Relaxed surfaces of BaNiSi2 (Cmcm)

Miller indices refer to the conventional cell with roughly a = 4.0 Å, b = 13.4 Å, c = 6.5 Å. A slab's termination, or an adsorbate's site, needn't be the most stable one. Unless it was free, the lattice is the bulk crystal's, which may come from another functional.

A (010) slab (6 Ba, 6 Ni and 12 Si atoms), relaxed in r2SCAN:
24
Lattice="3.8632 0 0 0 6.6405 0 0 0 33.3376" pbc="T T F"
Ba 0 1.66 8.011
Si 1.932 3.72 9.621
Si 1.932 6.241 9.621
Ni 0 4.98 10.038
Ni 1.932 1.66 10.769
Si 0 0.396 11.212
Si 0 2.924 11.212
Ba 1.932 4.98 12.928
Ba 1.932 1.66 14.157
Si 0 3.729 15.878
Si 0 6.232 15.878
Ni 1.932 4.98 16.342
Ni 0 1.66 16.995
Si 1.932 0.408 17.46
Si 1.932 2.912 17.46
Ba 0 4.98 19.181
Ba 0 1.66 20.41
Si 1.932 3.716 22.125
Si 1.932 6.244 22.125
Ni 0 4.98 22.569
Ni 1.932 1.66 23.3
Si 0 0.4 23.716
Si 0 2.92 23.716
Ba 1.932 4.98 25.326
